Relaxed surfaces of Ti3InN (Pm-3m)

Miller indices refer to the conventional cell with roughly a = 4.1 Å. A slab's termination, or an adsorbate's site, needn't be the most stable one. Unless it was free, the lattice is the bulk crystal's, which may come from another functional.

A (100) slab (4 In, 4 N and 12 Ti atoms), relaxed in PBEsol with the first 10 atoms held:
20
Lattice="4.1493 0 0 0 4.1493 0 0 0 29.2226" pbc="T T F"
In 0 0 11.499
Ti 2.075 2.075 11.499
Ti 2.075 0 13.574
Ti 0 2.075 13.574
N 2.075 2.075 13.574
In 0 0 15.649
Ti 2.075 2.075 15.649
Ti 2.075 0 17.723
Ti 0 2.075 17.723
N 2.075 2.075 17.723
In 0 0 7.269
Ti 2.075 2.075 7.417
Ti 2.075 0 9.441
Ti 0 2.075 9.441
N 2.075 2.075 9.429
In 0 0 19.788
Ti 2.075 2.075 19.795
Ti 2.075 0 21.74
Ti 0 2.075 21.74
N 2.075 2.075 22.004

A (111) slab (6 In, 6 N and 18 Ti atoms), relaxed in PBEsol with the first 10 atoms held:
30
Lattice="5.868 0 0 2.934 5.0819 0 0 0 27.8759" pbc="T T F"
N 2.934 1.694 12.141
Ti 1.467 0.847 13.339
Ti 4.401 0.847 13.339
Ti 2.934 3.388 13.339
In 5.868 3.388 13.339
N 0 0 14.537
In 2.934 1.694 15.735
Ti 5.868 1.694 15.735
Ti 4.401 4.235 15.735
Ti 7.335 4.235 15.735
N 0 0 7.741
In 2.934 1.694 8.424
Ti 5.868 1.733 8.504
Ti 4.434 4.216 8.504
Ti 7.302 4.216 8.504
N 5.868 3.388 9.721
In 0 0 10.922
Ti 2.934 0.003 10.94
Ti 1.469 2.54 10.94
Ti 4.399 2.54 10.94
N 5.868 3.388 16.927
In 0 0 18.14
Ti 4.414 2.549 18.134
Ti 7.322 2.549 18.134
Ti 5.868 5.067 18.134
N 2.934 1.694 19.297
Ti 1.496 0.864 20.431
Ti 4.372 0.864 20.431
Ti 2.934 3.355 20.431
In 5.868 3.388 20.851

A (211) slab (7 In, 7 N and 21 Ti atoms), relaxed in PBEsol with the first 15 atoms held:
35
Lattice="5.868 0 0 0 7.1868 0 0 0 25.7107" pbc="T T F"
Ti 1.467 2.396 10.738
Ti 4.401 2.396 10.738
N 0 1.198 11.585
In 0 4.791 11.585
Ti 2.934 4.791 11.585
Ti 1.467 0 12.432
Ti 4.401 0 12.432
Ti 0 2.396 13.279
In 2.934 2.396 13.279
N 2.934 5.989 13.279
Ti 1.467 4.791 14.126
Ti 4.401 4.791 14.126
In 0 0 14.973
Ti 2.934 0 14.973
N 0 3.593 14.973
Ti 1.449 0.018 7.595
Ti 4.419 0.018 7.595
In 0 2.446 7.988
N 0 5.934 8.114
Ti 2.934 2.476 8.249
Ti 1.441 4.8 9.007
Ti 4.427 4.8 9.007
In 2.934 0.009 9.935
N 2.934 3.613 9.871
Ti 0 7.151 9.912
Ti 1.474 2.406 15.804
Ti 4.394 2.406 15.804
N 2.934 1.171 16.644
Ti 0 4.714 16.734
In 2.934 4.801 16.711
Ti 1.505 7.18 17.559
Ti 4.363 7.18 17.559
N 0 6.12 18.01
Ti 2.934 2.372 18.185
In 0 2.3 18.399

A (310) slab (16 In, 16 N and 48 Ti atoms), relaxed in PBEsol:
80
Lattice="8.2987 0 0 0 13.1213 0 0 0 25.1971" pbc="T T F"
Ti 6.224 4.332 7.483
Ti 2.075 11.087 7.626
N 6.224 2.493 7.911
N 2.075 2.469 8.032
In 0.009 9.209 7.97
In 4.141 9.209 7.97
Ti 0.062 2.585 8.17
Ti 4.087 2.585 8.17
Ti 2.075 7.279 8.728
Ti 6.224 7.346 8.706
Ti 2.075 0.65 8.78
Ti 6.224 0.682 8.803
In 4.158 5.302 9.142
In 8.29 5.302 9.142
Ti 4.192 11.825 9.324
N 6.224 11.825 9.253
Ti 8.256 11.825 9.324
N 2.075 11.805 9.411
Ti 2.075 3.366 9.917
Ti 6.224 9.877 9.883
Ti 6.224 3.261 9.951
Ti 2.075 9.849 10.064
N 2.075 7.877 10.64
Ti 4.152 7.865 10.637
N 6.224 7.918 10.631
Ti 8.296 7.865 10.637
In 0.008 1.288 10.687
In 4.142 1.288 10.687
Ti 2.075 5.891 11.22
Ti 6.224 5.925 11.256
Ti 6.224 12.42 11.336
Ti 2.075 12.449 11.367
N 2.075 3.926 11.909
N 6.224 3.946 11.891
Ti 0.002 3.969 11.856
Ti 4.147 3.969 11.856
In 4.167 10.503 11.954
In 8.281 10.503 11.954
Ti 2.075 1.959 12.617
Ti 6.224 1.977 12.58
Ti 2.075 8.507 12.6
Ti 6.224 8.551 12.597
In 0.018 6.555 13.243
In 4.132 6.555 13.243
N 6.224 0.01 13.288
N 2.075 13.111 13.306
Ti 4.151 13.088 13.341
Ti 8.297 13.088 13.341
Ti 6.224 4.609 13.83
Ti 2.075 4.638 13.861
Ti 2.075 11.133 13.941
Ti 6.224 11.166 13.977
In 4.157 2.649 14.51
In 8.291 2.649 14.51
N 2.075 9.14 14.566
Ti 0.002 9.193 14.56
Ti 4.147 9.193 14.56
N 6.224 9.181 14.557
Ti 6.224 7.209 15.133
Ti 2.075 0.675 15.246
Ti 6.224 0.57 15.28
Ti 2.075 7.181 15.315
N 6.224 5.253 15.786
Ti 0.042 5.233 15.873
N 2.075 5.233 15.944
Ti 4.107 5.233 15.873
In 0.008 11.755 16.055
In 4.141 11.755 16.055
Ti 2.075 3.255 16.394
Ti 6.224 3.286 16.417
Ti 2.075 9.712 16.491
Ti 6.224 9.779 16.469
Ti 4.211 1.351 17.027
Ti 8.237 1.351 17.027
N 6.224 1.468 17.165
In 4.158 7.849 17.227
In 8.29 7.849 17.227
N 2.075 1.443 17.286
Ti 6.224 5.971 17.571
Ti 2.075 12.726 17.714
